Relaxed structures from a DFT study of these cases:
- an O vacancy with added N near the interface of amorphous Al2O3 on amorphous InGa3Zn2O8
- an O vacancy near the interface of amorphous Al2O3 on amorphous InGa3Zn2O8

They can include metastable forms and reference structures, such as a clean host or a free molecule. Learned potentials proposed many of the starting structures, and made any amorphous part.

A periodic cell (Al52Ga30In10NO157Zn20, charge +3, net moment 2 μB), relaxed in r2SCAN:
270
Lattice="11 0 0 0 11 0 0 0 25.3497" pbc="T T T"
O 7.874 9.391 0.205
Ga 8.289 3.935 0.26
O 0.304 9.912 0.301
In 2.537 3.865 0.371
O 5.514 7.118 0.421
Zn 7.516 0.323 0.622
Zn 3.66 0.65 0.679
Ga 5.534 5.22 0.91
Ga 9.592 9.108 0.928
Ga 3.42 7.289 1.004
O 8.905 5.505 1.085
O 5.913 3.231 1.158
O 3.675 5.418 1.171
In 10.964 6.198 1.244
O 1.516 7.719 1.214
O 3.062 2.291 1.639
O 8.973 2.859 1.616
Zn 10.916 2.895 1.68
O 3.311 10.093 1.732
O 0.399 1.027 1.766
Zn 1.466 9.675 1.912
O 6.267 0.374 2.135
O 8.998 10.574 2.118
O 0.728 4.496 2.328
O 9.85 7.8 2.33
Ga 6.044 2.115 2.586
O 6.01 5.544 2.739
Zn 8.276 6.411 2.725
O 3.969 7.793 2.747
O 7.214 8.029 2.926
Ga 10.308 0.397 3.126
Zn 8.672 3.672 3.296
Ga 2.822 2.025 3.414
Ga 5.636 7.294 3.366
Ga 3.888 9.893 3.445
In 7.299 10.028 3.398
O 0.375 9.841 3.594
O 4.647 2.577 3.818
Zn 4.757 4.605 3.841
O 0.948 6.751 3.888
O 7.247 2.444 3.96
Ga 10.693 8.085 3.957
O 2.896 0.371 4.126
Ga 1.255 4.849 4.052
O 9.971 1.847 4.269
O 8.691 5.266 4.286
Zn 2.795 7.162 4.278
O 5.458 9.778 4.381
O 1.744 2.971 4.526
O 3.108 5.241 4.66
O 8.594 10.673 4.943
O 3.006 8.92 5.012
Zn 1.632 10.334 5.082
Ga 8.287 1.516 5.223
O 5.252 7.228 5.183
Ga 5.484 2.472 5.517
O 5.885 4.287 5.591
O 10.02 7.999 5.642
Zn 10.683 2.924 5.779
O 0.497 4.71 5.794
Ga 4.683 8.866 5.958
O 6.647 1.213 6.194
In 7.788 5.014 6.185
Zn 4.797 5.851 6.389
O 8.74 2.893 6.499
In 2.421 3.861 6.465
Zn 10.698 6.304 6.579
O 4.011 2.42 6.673
In 9.023 9.529 6.661
O 0.585 10.302 6.654
O 4.537 10.456 6.994
O 7.002 9.12 7.189
O 0.886 2.454 7.364
Ga 6.324 10.818 7.413
O 9.133 5.763 7.522
O 1.257 7.032 7.504
Zn 1.537 0.64 7.602
O 3.614 5.061 7.71
O 6.276 5.973 7.699
O 4.202 8.023 7.737
Ga 0.826 8.756 7.707
O 8.65 0.229 8.082
Ga 4.368 1.868 8.376
In 7.918 2.25 8.432
O 10.083 8.912 8.431
Zn 2.863 6.702 8.586
Ga 3.819 9.749 8.625
O 6.04 1.155 8.742
O 3.04 0.712 8.842
In 6.126 7.799 8.788
Ga 5.344 4.793 8.943
O 2.02 9.389 8.917
Ga 0.204 2.686 9.09
O 7.016 3.972 9.196
Zn 8.636 5.148 9.259
O 4.359 3.234 9.624
O 9.529 3.223 9.557
O 5.399 9.662 9.643
O 0.107 0.865 9.667
O 1.431 3.893 9.75
Ga 9.498 7.949 9.85
Ga 9.464 10.94 9.761
O 4.721 6.255 9.954
O 7.759 7.409 10.017
Zn 1.728 10.925 10.243
O 9.995 6.286 10.449
Zn 6.18 0.225 10.549
O 8.12 0.962 10.642
Ga 2.872 3.151 10.664
O 2.131 6.752 10.733
O 9.846 9.498 10.97
In 0.623 5.276 11.188
O 2.798 9.786 11.335
O 2.285 1.606 11.458
Ga 3.856 6.101 11.576
In 9.01 2.617 11.667
Zn 8.15 6.503 11.778
Ga 2.105 8.254 11.905
O 3.11 4.404 12.024
O 5.202 0.856 12.134
O 10.99 3.399 12.129
O 8.398 4.638 12.171
Zn 3.468 0.152 12.49
O 6.25 6.601 12.491
N 5.575 5.557 12.56
Ga 0.923 1.574 12.754
Ga 9.917 9.204 12.823
O 3.493 7.437 12.878
O 10.115 1.12 12.99
O 8.406 8.099 13.004
O 0.574 8.29 13.014
O 0.609 5.648 13.308
O 7.543 2.501 13.419
Ga 6.274 1.197 13.544
O 1.794 0.08 13.556
Zn 3.284 3.789 13.761
Al 8.073 4.169 13.819
Al 0.222 4.047 13.872
O 1.512 2.79 14.043
Ga 7.181 8.716 14.238
Al 0.622 7.059 14.338
O 6.721 10.495 14.252
O 9.779 9.96 14.502
O 9.637 3.931 14.595
Al 3.746 7.516 14.655
Ga 9.742 0.822 14.799
O 7.495 5.549 14.789
O 4.155 5.737 15.03
O 5.75 7.682 15.031
O 3.387 9.286 15.106
Al 2.042 10.51 15.184
O 5.521 1.542 15.262
O 2.083 6.893 15.265
O 10.241 7.319 15.405
Al 5.841 5.793 15.561
O 3.291 3.478 15.653
O 0.874 4.339 15.845
Al 1.579 2.514 15.923
Al 2.563 5.267 15.947
Al 8.643 6.579 15.858
Al 6.546 0.23 16.018
O 8.356 0.475 16.004
O 10.744 1.937 15.969
O 8.086 8.356 15.972
O 2.43 0.969 16.099
Al 10.024 9.025 16.066
O 0.741 9.68 16.082
Al 4.77 2.747 16.358
Al 10.011 3.704 16.39
O 5.853 4.157 16.481
O 5.723 9.841 16.669
O 8.308 3.038 16.779
Al 4.063 9.368 16.757
O 9.138 5.276 16.922
Al 6.349 8.168 16.912
O 6.85 6.381 17.071
O 4.324 7.691 17.211
Al 7.439 4.489 17.283
Al 8.326 1.471 17.456
O 6.671 1.057 17.737
O 2.718 5.373 17.683
O 2.952 10.19 17.714
O 1.671 2.624 17.837
Al 1.222 9.623 17.829
O 4.305 1.978 17.892
Al 2.725 0.998 18.092
O 10.258 9.139 18.067
O 10.428 3.511 18.204
O 1.526 7.941 18.244
Al 3.055 7.032 18.304
O 0.918 0.249 18.516
Al 1.376 4.372 18.456
O 9.472 0.941 18.609
Al 0.045 1.871 18.599
O 0.27 5.731 18.608
O 6.914 8.445 18.553
Al 9.605 5.073 18.949
O 7.645 4.803 19.018
Al 7.389 6.777 19.005
Al 10.89 7.418 19.001
Al 5.597 1.612 19.051
O 9.13 6.88 19.064
Al 9.595 10.318 19.359
O 4.696 9.167 19.753
Al 6.402 9.661 19.8
O 3.024 0.721 19.917
O 3.561 6.74 19.947
O 6.249 2.868 20.132
O 6.074 6.373 20.114
O 1.993 4.229 20.157
O 8.117 10.068 20.201
O 5.961 0.423 20.289
O 0.531 1.924 20.29
Al 1.206 0.186 20.435
Al 6.271 4.636 20.539
O 1.976 9.52 20.498
O 9.89 4.728 20.673
O 0.235 7.405 20.74
Al 3.63 10.178 20.739
O 10.57 10.403 20.778
Al 3.051 5.424 20.949
Al 4.984 7.65 20.885
Al 1.405 2.984 21.304
O 4.507 4.492 21.37
O 6.455 8.693 21.41
Al 6.789 1.655 21.5
Al 0.148 5.768 21.596
Al 1.741 8.09 21.593
O 3.603 8.407 21.948
Al 7.829 9.642 21.915
O 8.432 2.37 21.953
O 7.314 4.876 22.013
O 1.908 6.226 22.026
Al 8.98 4.212 22.112
O 1.2 0.361 22.252
O 2.768 2.465 22.334
O 0.48 3.966 22.411
O 4.056 10.954 22.416
Al 4.276 3.301 22.639
Al 10.782 10.228 22.578
O 7.118 0.125 22.677
O 5.752 2.369 22.795
O 5.171 6.642 22.837
O 9.257 9.087 22.762
O 9.875 5.952 22.86
Al 2.635 0.814 23.046
O 0.892 8.82 23.073
Al 6.639 5.845 23.337
Al 4.271 7.998 23.513
Al 5.491 10.861 23.469
Al 8.854 1.772 23.577
Al 9.361 7.471 23.556
O 10.144 0.583 23.897
O 9.351 3.606 23.958
O 7.649 7.173 23.955
Al 0.112 4.008 24.096
O 5.499 9.191 24.082
O 4.191 3.529 24.392
O 2.216 0.548 24.703
Al 5.812 2.598 24.72
O 6.672 4.648 24.719
O 2.955 7.975 24.652
O 7.612 1.946 24.842
Al 1.127 8.393 24.807
O 5.219 0.874 24.891
O 0.988 5.207 25.004
O 10.341 7.712 25.015
Al 6.671 8.233 25.023
O 0.643 2.638 25.097
Al 0.52 0.768 25.253

A periodic cell (Al52Ga30In10NO157Zn20, charge +2, net moment 1 μB), relaxed in r2SCAN:
270
Lattice="11 0 0 0 11 0 0 0 25.3497" pbc="T T T"
O 7.863 9.348 0.223
Ga 8.347 3.889 0.284
O 0.322 9.889 0.302
In 2.572 3.864 0.407
Zn 7.484 0.282 0.61
Zn 3.663 0.608 0.689
O 5.616 7.156 0.671
Ga 9.604 9.083 0.909
Ga 5.569 5.216 0.977
O 8.962 5.454 1.118
Ga 3.467 7.307 1.052
O 5.873 3.176 1.196
O 3.71 5.428 1.178
In 10.993 6.182 1.216
O 1.537 7.699 1.224
O 9.025 2.784 1.604
O 3.057 2.248 1.657
Zn 10.97 2.868 1.662
O 3.339 10.03 1.739
O 0.416 0.993 1.767
Zn 1.48 9.655 1.915
O 9.002 10.532 2.11
O 6.27 0.341 2.158
O 0.776 4.478 2.299
O 9.863 7.773 2.302
Ga 6.031 2.081 2.625
Zn 8.303 6.343 2.741
O 6.014 5.489 2.833
O 3.97 7.754 2.844
Ga 10.306 0.363 3.112
O 7.284 7.926 3.167
Zn 8.742 3.548 3.304
Ga 2.821 1.977 3.433
In 7.301 9.966 3.379
Ga 5.646 7.245 3.479
Ga 3.888 9.799 3.471
O 0.385 9.816 3.588
O 4.637 2.545 3.867
Zn 4.744 4.575 3.918
O 0.942 6.737 3.93
Ga 10.687 8.072 3.933
O 7.244 2.422 3.99
Ga 1.23 4.822 4.042
O 2.921 0.311 4.124
O 9.931 1.803 4.257
O 8.761 5.162 4.268
Zn 2.795 7.117 4.395
O 5.471 9.665 4.385
O 1.699 2.908 4.52
O 3.062 5.177 4.651
O 8.579 10.623 4.924
O 3.018 8.882 5.107
Zn 1.644 10.3 5.09
Ga 8.249 1.443 5.25
O 5.192 7.128 5.312
Ga 5.471 2.42 5.563
O 9.955 7.972 5.597
Zn 10.731 2.815 5.743
O 5.895 4.247 5.681
O 0.431 4.663 5.763
Ga 4.746 8.829 6.021
In 7.844 4.867 6.128
O 6.601 1.114 6.178
O 8.743 2.81 6.526
In 2.38 3.856 6.456
Zn 10.63 6.277 6.49
Zn 4.819 5.749 6.598
In 8.889 9.429 6.617
O 0.508 10.366 6.591
O 4.001 2.447 6.708
O 4.529 10.406 7.034
O 6.881 9.028 7.159
O 0.933 2.404 7.328
O 9.058 5.769 7.479
O 1.078 7.115 7.474
Ga 6.316 10.787 7.527
Zn 1.605 0.576 7.612
O 3.386 5.131 7.71
Ga 0.719 8.847 7.657
O 8.518 0.137 8.037
O 6.207 5.879 7.954
O 4.16 7.986 7.963
Ga 4.395 1.965 8.42
O 9.988 8.97 8.443
In 7.99 2.208 8.498
Zn 2.672 6.746 8.466
Ga 3.812 9.767 8.686
O 6.056 1.239 8.751
O 1.954 9.555 8.788
O 3.105 0.774 8.88
In 6.117 7.779 8.903
Ga 0.306 2.666 9.059
Zn 8.812 5.092 9.253
O 7.228 3.909 9.441
Ga 5.633 4.779 9.354
O 9.652 3.209 9.517
O 0.128 0.829 9.569
O 5.505 9.745 9.579
O 4.433 3.335 9.675
O 1.481 3.913 9.725
Ga 9.503 10.865 9.661
Ga 9.495 7.933 9.873
O 7.765 7.409 10.117
Zn 1.762 0.023 10.254
O 10.059 6.27 10.393
O 8.213 0.985 10.538
O 5.176 6.184 10.49
Zn 6.289 0.264 10.559
Ga 2.917 3.254 10.693
O 2.155 6.874 10.658
O 9.849 9.481 10.948
In 0.692 5.307 11.207
O 2.867 9.798 11.214
O 2.364 1.674 11.438
In 9.129 2.604 11.643
Ga 3.747 6.226 11.571
Zn 8.121 6.43 11.829
Ga 2.071 8.363 11.918
O 3.027 4.571 12.007
O 5.32 0.745 12.127
O 0.023 3.491 12.12
O 8.327 4.576 12.147
Zn 3.579 0.131 12.44
O 10.265 1.083 12.815
Ga 1.028 1.586 12.761
Ga 9.834 9.225 12.793
O 3.482 7.522 12.873
O 8.291 8.087 12.937
O 0.547 8.367 13.009
O 5.297 3.208 13.318
O 0.566 5.741 13.311
O 1.923 0.076 13.479
Ga 6.241 1.352 13.589
O 7.964 2.157 13.596
Zn 3.434 3.729 13.738
Al 7.993 4.131 13.836
N 6.089 4.204 13.753
Al 0.229 4.111 13.876
O 1.565 2.85 13.996
Ga 7.128 8.759 14.233
O 6.663 10.523 14.268
Al 0.575 7.14 14.369
O 9.626 10.076 14.385
Ga 9.463 1.028 14.578
O 9.617 3.99 14.552
Al 3.713 7.53 14.681
O 7.636 5.709 14.766
O 4.033 5.715 14.873
O 5.701 7.592 14.897
Al 5.812 5.591 15.078
O 3.35 9.308 15.093
Al 2.018 10.541 15.135
O 2.037 6.947 15.29
O 5.566 1.545 15.371
O 10.187 7.456 15.408
O 3.246 3.489 15.715
O 10.666 1.994 15.831
O 0.838 4.37 15.779
Al 1.542 2.546 15.871
Al 2.526 5.253 15.87
Al 8.621 6.663 15.925
O 8.014 8.444 15.946
Al 6.551 0.187 16.031
O 8.366 0.439 16.048
Al 9.891 9.195 15.986
O 0.657 9.765 15.992
O 2.381 0.994 16.06
Al 9.966 3.723 16.339
Al 4.762 2.81 16.357
O 5.817 4.259 16.45
O 5.687 9.801 16.642
Al 4.02 9.399 16.74
O 8.243 3.083 16.771
O 9.169 5.305 16.934
Al 6.286 8.11 16.888
O 6.974 6.445 17.133
O 4.264 7.698 17.129
Al 7.398 4.593 17.251
Al 8.304 1.502 17.445
O 2.642 5.387 17.61
Al 1.133 9.682 17.731
O 2.895 10.229 17.677
O 6.69 0.98 17.819
O 1.628 2.63 17.797
O 4.311 2.014 17.886
Al 2.697 1.051 18.027
O 10.199 9.221 18.026
O 10.434 3.546 18.168
Al 2.958 7.041 18.185
O 1.468 8.018 18.209
Al 1.335 4.386 18.418
O 0.883 0.266 18.514
O 6.86 8.479 18.542
O 9.453 1.014 18.622
Al 0.029 1.905 18.6
O 0.27 5.774 18.642
Al 9.59 5.106 18.909
Al 5.593 1.645 19.048
O 7.628 4.822 19.021
Al 7.381 6.815 18.981
Al 10.866 7.47 18.993
O 9.123 6.925 19.083
Al 9.578 10.379 19.34
O 4.657 9.253 19.66
Al 6.392 9.728 19.743
O 3.532 6.747 19.803
O 2.982 0.837 19.864
O 2.012 4.213 20.103
O 6.061 6.403 20.122
O 6.263 2.869 20.156
O 8.084 10.163 20.194
O 5.806 0.436 20.323
O 0.513 1.938 20.287
Al 1.202 0.198 20.424
Al 6.298 4.659 20.536
O 9.884 4.742 20.638
Al 4.915 7.737 20.645
O 2.1 9.596 20.598
Al 3.716 10.396 20.634
O 0.255 7.474 20.727
O 10.584 10.375 20.75
Al 3.056 5.442 20.862
Al 1.428 2.989 21.277
O 6.405 8.71 21.338
O 4.51 4.54 21.356
Al 6.76 1.668 21.537
Al 0.14 5.799 21.535
Al 1.798 8.102 21.578
O 3.684 8.145 21.929
Al 7.791 9.633 21.884
O 8.432 2.348 21.972
O 7.339 4.863 22.03
O 1.894 6.199 21.951
Al 9.019 4.197 22.093
O 1.168 0.41 22.251
O 2.792 2.48 22.328
O 0.455 3.939 22.378
O 4.032 10.916 22.408
Al 10.789 10.216 22.556
O 7.06 0.1 22.66
Al 4.279 3.369 22.664
O 9.236 9.079 22.727
O 5.751 2.419 22.82
O 9.892 5.955 22.827
Al 2.626 0.819 23.037
O 0.926 8.826 23.067
O 5.133 6.362 23.34
Al 6.706 5.744 23.432
Al 9.375 7.465 23.533
Al 4.291 7.845 23.521
Al 5.461 10.768 23.47
Al 8.873 1.768 23.595
O 10.14 0.552 23.91
O 9.381 3.589 23.969
O 7.685 7.127 23.982
Al 0.154 3.972 24.074
O 5.506 9.093 24.056
O 4.188 3.481 24.43
O 2.231 0.514 24.697
Al 5.808 2.557 24.745
O 2.987 7.981 24.681
O 7.616 1.907 24.848
O 6.747 4.586 24.823
Al 1.164 8.387 24.804
O 5.23 0.809 24.885
O 1.02 5.176 24.986
O 10.366 7.701 24.989
Al 6.673 8.17 25.037
O 0.67 2.605 25.087
Al 0.534 0.738 25.245

A periodic cell (Al52Ga30In10NO157Zn20, charge +2, net moment 1 μB), relaxed in r2SCAN:
270
Lattice="11 0 0 0 11 0 0 0 25.3497" pbc="T T T"
O 7.884 9.362 0.217
Ga 8.357 3.919 0.301
O 0.328 9.906 0.309
In 2.572 3.867 0.413
Zn 7.527 0.297 0.633
Zn 3.673 0.624 0.694
O 5.619 7.158 0.663
Ga 9.613 9.089 0.924
Ga 5.565 5.211 0.97
Ga 3.461 7.313 1.046
O 8.973 5.48 1.137
O 5.874 3.178 1.195
O 3.708 5.437 1.173
In 0.012 6.191 1.243
O 1.541 7.716 1.223
O 9.015 2.818 1.633
O 3.064 2.261 1.665
Zn 10.96 2.887 1.692
O 3.338 10.056 1.747
O 0.414 1.011 1.772
Zn 1.484 9.666 1.928
O 6.274 0.347 2.144
O 9.005 10.543 2.124
O 0.796 4.484 2.325
O 9.874 7.782 2.318
Ga 6.021 2.08 2.627
O 6.007 5.483 2.819
Zn 8.323 6.369 2.776
O 3.962 7.772 2.822
Ga 10.314 0.373 3.119
O 7.269 7.96 3.105
Zn 8.695 3.586 3.334
Ga 2.814 1.999 3.442
Ga 5.644 7.25 3.403
In 7.296 9.99 3.4
Ga 3.886 9.837 3.48
O 0.382 9.82 3.597
O 4.634 2.543 3.876
Zn 4.753 4.578 3.934
O 0.96 6.734 3.909
O 7.233 2.405 3.992
Ga 10.699 8.068 3.954
O 2.888 0.333 4.125
Ga 1.264 4.827 4.077
O 9.938 1.809 4.259
O 8.708 5.188 4.317
Zn 2.8 7.142 4.391
O 5.465 9.753 4.404
O 1.722 2.943 4.542
O 3.093 5.206 4.735
O 8.558 10.638 4.965
O 3.023 8.911 5.08
Zn 1.635 10.312 5.105
O 5.209 7.183 5.233
Ga 8.257 1.467 5.257
Ga 5.447 2.433 5.585
O 9.943 7.945 5.598
Zn 10.71 2.852 5.74
O 5.862 4.253 5.677
O 0.468 4.673 5.806
Ga 4.742 8.85 6.011
In 7.777 4.947 6.206
O 6.621 1.186 6.262
O 8.747 2.834 6.516
In 2.379 3.872 6.546
Zn 4.77 5.848 6.5
Zn 10.64 6.272 6.553
In 8.907 9.425 6.643
O 0.504 10.296 6.611
O 3.973 2.434 6.733
O 4.515 10.428 7.034
O 6.878 9.042 7.161
O 0.865 2.375 7.324
O 1.228 7.052 7.365
O 9.09 5.742 7.538
Ga 6.303 10.775 7.516
Zn 1.519 0.558 7.623
Ga 0.754 8.748 7.651
O 3.555 5.094 7.818
O 6.236 5.961 7.799
O 4.152 7.983 7.866
O 8.508 0.119 8.104
Ga 4.333 1.874 8.436
In 7.87 2.198 8.425
O 10.011 8.833 8.383
Zn 2.705 6.726 8.625
Ga 3.775 9.736 8.661
O 5.994 1.162 8.79
O 1.935 9.457 8.836
O 3.018 0.704 8.871
In 6.071 7.762 8.904
Ga 0.138 2.63 9.027
Ga 5.351 4.778 9.05
O 7.008 3.92 9.201
Zn 8.649 5.059 9.277
O 9.478 3.151 9.535
O 0.051 0.814 9.617
O 1.327 3.888 9.606
O 5.406 9.687 9.634
O 4.322 3.241 9.686
Ga 9.469 7.907 9.843
Ga 9.407 10.9 9.763
O 7.712 7.486 10.143
O 4.953 6.153 10.257
Zn 1.678 10.908 10.254
O 9.941 6.229 10.426
O 1.984 6.868 10.525
Zn 6.177 0.222 10.585
Ga 2.741 3.206 10.586
O 8.096 0.93 10.652
O 9.86 9.466 10.936
In 0.665 5.304 11.161
O 2.825 9.761 11.277
O 2.247 1.629 11.401
In 8.989 2.606 11.673
Ga 4.074 5.838 11.819
Zn 8.202 6.482 11.81
Ga 2.17 8.181 11.807
O 2.683 4.537 11.881
O 5.188 0.851 12.142
O 10.946 3.399 12.09
O 8.283 4.636 12.129
Zn 3.455 0.151 12.436
Ga 0.895 1.597 12.699
O 3.561 7.347 12.825
Ga 9.942 9.198 12.788
O 10.123 1.077 12.926
N 4.945 4.41 12.931
O 8.392 8.087 12.974
O 0.623 8.32 12.974
O 0.402 5.696 13.271
O 7.646 2.408 13.41
O 1.8 0.105 13.494
Ga 6.275 1.221 13.534
Zn 3.331 3.502 13.584
O 6.008 4.676 13.678
Al 0.158 4.068 13.838
Al 7.93 4.197 13.8
O 1.507 2.809 13.979
O 6.741 10.525 14.243
Al 0.578 7.086 14.299
Ga 7.246 8.762 14.26
O 9.735 9.98 14.45
O 9.565 3.867 14.55
Al 3.733 7.524 14.636
Ga 9.7 0.873 14.736
O 7.71 5.683 14.833
O 5.807 7.677 14.923
O 4.163 5.846 15.134
O 3.371 9.3 15.063
Al 2.034 10.545 15.121
O 2.054 6.89 15.175
O 5.549 1.575 15.263
Al 5.916 5.732 15.299
O 10.269 7.396 15.444
O 3.27 3.504 15.615
O 0.832 4.346 15.767
Al 2.583 5.258 15.85
O 10.742 1.944 15.931
Al 1.577 2.549 15.867
Al 8.695 6.652 15.949
Al 6.56 0.247 16.006
O 8.371 0.504 16.001
O 2.437 1 16.038
O 8.107 8.431 15.996
Al 10.003 9.099 16.043
O 0.722 9.76 16.039
Al 4.778 2.827 16.302
Al 10.001 3.719 16.346
O 5.896 4.203 16.437
O 5.726 9.846 16.614
Al 4.059 9.419 16.711
O 8.31 3.078 16.828
Al 6.314 8.15 16.884
O 9.195 5.3 16.966
O 6.916 6.424 17.087
O 4.322 7.752 17.178
Al 7.441 4.561 17.273
Al 8.334 1.495 17.455
O 2.66 5.392 17.597
O 2.959 10.251 17.675
O 6.699 1.017 17.771
O 4.344 2.034 17.842
O 1.682 2.64 17.787
Al 1.218 9.685 17.767
Al 2.743 1.067 18.02
O 10.258 9.198 18.049
O 10.489 3.555 18.18
Al 3.015 7.041 18.187
O 1.523 8.012 18.21
Al 1.355 4.394 18.416
O 0.932 0.273 18.515
O 6.886 8.479 18.537
O 9.492 0.987 18.607
Al 0.07 1.902 18.578
O 0.295 5.788 18.646
Al 9.621 5.119 18.913
Al 5.609 1.665 19.029
O 7.643 4.848 19.028
Al 7.391 6.812 18.984
Al 10.897 7.481 18.99
O 9.138 6.937 19.055
Al 9.611 10.363 19.351
O 4.686 9.261 19.68
O 3.558 6.748 19.815
Al 6.418 9.725 19.753
O 3.032 0.852 19.855
O 6.276 2.888 20.144
O 2.024 4.224 20.107
O 6.076 6.415 20.129
O 8.116 10.146 20.194
O 5.864 0.452 20.294
O 0.541 1.948 20.273
Al 1.227 0.217 20.427
Al 6.302 4.672 20.55
O 9.896 4.763 20.642
O 2.115 9.609 20.582
Al 3.733 10.401 20.636
O 0.266 7.493 20.727
Al 4.932 7.744 20.665
O 10.611 10.391 20.758
Al 3.067 5.45 20.87
Al 1.434 3.003 21.282
O 6.43 8.713 21.348
O 4.523 4.548 21.359
Al 6.777 1.681 21.531
Al 0.149 5.82 21.54
Al 1.81 8.12 21.582
O 3.691 8.169 21.935
Al 7.812 9.642 21.894
O 8.447 2.365 21.973
O 7.352 4.877 22.036
O 1.903 6.215 21.953
Al 9.034 4.215 22.102
O 1.195 0.426 22.248
O 2.804 2.497 22.33
O 0.456 3.946 22.384
O 4.052 10.933 22.401
Al 10.808 10.238 22.566
O 7.073 0.112 22.653
Al 4.293 3.381 22.669
O 9.257 9.093 22.735
O 5.767 2.433 22.814
O 9.902 5.973 22.83
Al 2.648 0.837 23.043
O 0.941 8.845 23.07
O 5.146 6.381 23.316
Al 6.717 5.76 23.438
Al 9.385 7.481 23.546
Al 4.303 7.861 23.528
Al 5.478 10.781 23.472
Al 8.884 1.786 23.6
O 10.159 0.573 23.905
O 9.385 3.608 23.979
O 7.695 7.141 23.989
Al 0.159 3.987 24.085
O 5.519 9.106 24.061
O 4.201 3.498 24.433
O 2.239 0.535 24.699
Al 5.821 2.562 24.748
O 2.992 7.992 24.679
O 6.757 4.598 24.827
Al 1.168 8.402 24.81
O 5.223 0.827 24.873
O 7.628 1.909 24.853
O 1.025 5.191 24.997
O 10.379 7.713 24.998
Al 6.686 8.184 25.049
O 0.67 2.623 25.102
Al 0.543 0.757 25.256
